Relaxed structures from a DFT study of atomic O adsorbed on Ni(111)

They can include metastable forms and reference structures, such as a clean host or a free molecule. Learned potentials proposed many of the starting structures, and made any amorphous part.

A slab (Ni64O, net moment 39.7 μB), relaxed in rev-vdW-DF2 with the first 32 atoms held:
65
Lattice="9.8909 0 0 -4.9455 8.5658 0 0 0 20" pbc="T T F"
Ni 0 0 6
Ni 2.473 0 6
Ni 4.946 0 6
Ni 7.418 0 6
Ni -1.236 2.141 6
Ni 1.236 2.141 6
Ni 3.709 2.141 6
Ni 6.182 2.141 6
Ni -2.473 4.283 6
Ni 0 4.283 6
Ni 2.473 4.283 6
Ni 4.946 4.283 6
Ni -3.709 6.424 6
Ni -1.236 6.424 6
Ni 1.236 6.424 6
Ni 3.709 6.424 6
Ni 0 1.428 8.019
Ni 2.473 1.428 8.019
Ni 4.946 1.428 8.019
Ni 7.418 1.428 8.019
Ni -1.236 3.569 8.019
Ni 1.236 3.569 8.019
Ni 3.709 3.569 8.019
Ni 6.182 3.569 8.019
Ni -2.473 5.71 8.019
Ni 0 5.71 8.019
Ni 2.473 5.71 8.019
Ni 4.946 5.71 8.019
Ni -3.709 7.852 8.019
Ni -1.236 7.852 8.019
Ni 1.236 7.852 8.019
Ni 3.709 7.852 8.019
Ni 1.24 0.712 10.025
Ni 3.723 0.704 10.049
Ni 6.186 0.707 10.04
Ni 8.648 0.703 10.049
Ni 4.946 2.849 10.026
Ni 7.424 2.849 10.026
Ni 0.004 2.852 10.026
Ni 2.474 2.852 10.025
Ni -1.229 4.993 10.026
Ni 1.241 5.007 10.049
Ni 3.71 4.992 10.026
Ni 6.186 4.993 10.031
Ni -2.468 7.138 10.026
Ni 0.007 7.137 10.04
Ni 2.475 7.136 10.04
Ni 4.949 7.138 10.026
Ni 2.469 0 12.022
Ni -1.225 2.144 12.022
Ni 1.241 2.139 12.026
Ni 3.707 2.144 12.021
Ni 6.185 2.188 12.014
Ni -2.466 4.279 12.027
Ni 0.003 4.272 12.022
Ni 2.482 4.271 12.021
Ni 4.952 4.28 12.026
Ni -3.703 6.42 12.026
Ni -1.275 6.397 12.013
Ni 3.76 6.395 12.015
Ni -4.93 8.563 12.021
Ni 4.915 0.017 12.12
Ni 7.459 0.015 12.121
Ni 1.242 6.381 12.12
O 1.245 7.847 13.206

A slab (Ni64O, net moment 40 μB), relaxed in rev-vdW-DF2 with the first 32 atoms held:
65
Lattice="9.8909 0 0 -4.9455 8.5658 0 0 0 20" pbc="T T F"
Ni 0 0 6
Ni 2.473 0 6
Ni 4.946 0 6
Ni 7.418 0 6
Ni -1.236 2.141 6
Ni 1.236 2.141 6
Ni 3.709 2.141 6
Ni 6.182 2.141 6
Ni -2.473 4.283 6
Ni 0 4.283 6
Ni 2.473 4.283 6
Ni 4.946 4.283 6
Ni -3.709 6.424 6
Ni -1.236 6.424 6
Ni 1.236 6.424 6
Ni 3.709 6.424 6
Ni 0 1.428 8.019
Ni 2.473 1.428 8.019
Ni 4.946 1.428 8.019
Ni 7.418 1.428 8.019
Ni -1.236 3.569 8.019
Ni 1.236 3.569 8.019
Ni 3.709 3.569 8.019
Ni 6.182 3.569 8.019
Ni -2.473 5.71 8.019
Ni 0 5.71 8.019
Ni 2.473 5.71 8.019
Ni 4.946 5.71 8.019
Ni -3.709 7.852 8.019
Ni -1.236 7.852 8.019
Ni 1.236 7.852 8.019
Ni 3.709 7.852 8.019
Ni 1.24 0.709 10.028
Ni 3.714 0.71 10.029
Ni 6.186 0.713 10.02
Ni 8.658 0.71 10.03
Ni 0.004 2.851 10.028
Ni 2.478 2.852 10.028
Ni 4.95 2.863 10.045
Ni 7.423 2.862 10.044
Ni -1.241 4.987 10.044
Ni 1.241 4.994 10.03
Ni 3.721 4.988 10.045
Ni 6.185 4.994 10.02
Ni -2.478 7.129 10.044
Ni 0.002 7.134 10.02
Ni 2.478 7.134 10.02
Ni 4.957 7.13 10.044
Ni 0.005 0.008 12.024
Ni 2.479 0.006 12.025
Ni -1.219 2.132 12.025
Ni 1.244 2.137 12.031
Ni 3.707 2.132 12.024
Ni 6.19 2.093 12.012
Ni 0.016 4.272 12.025
Ni 2.469 4.275 12.024
Ni -1.19 6.441 12.012
Ni 1.242 6.422 12.022
Ni 3.674 6.445 12.013
Ni 0.005 8.563 12.022
Ni 2.477 8.563 12.022
Ni -2.429 4.257 12.128
Ni 4.918 4.261 12.126
Ni -3.704 6.459 12.127
O 6.189 4.993 13.219
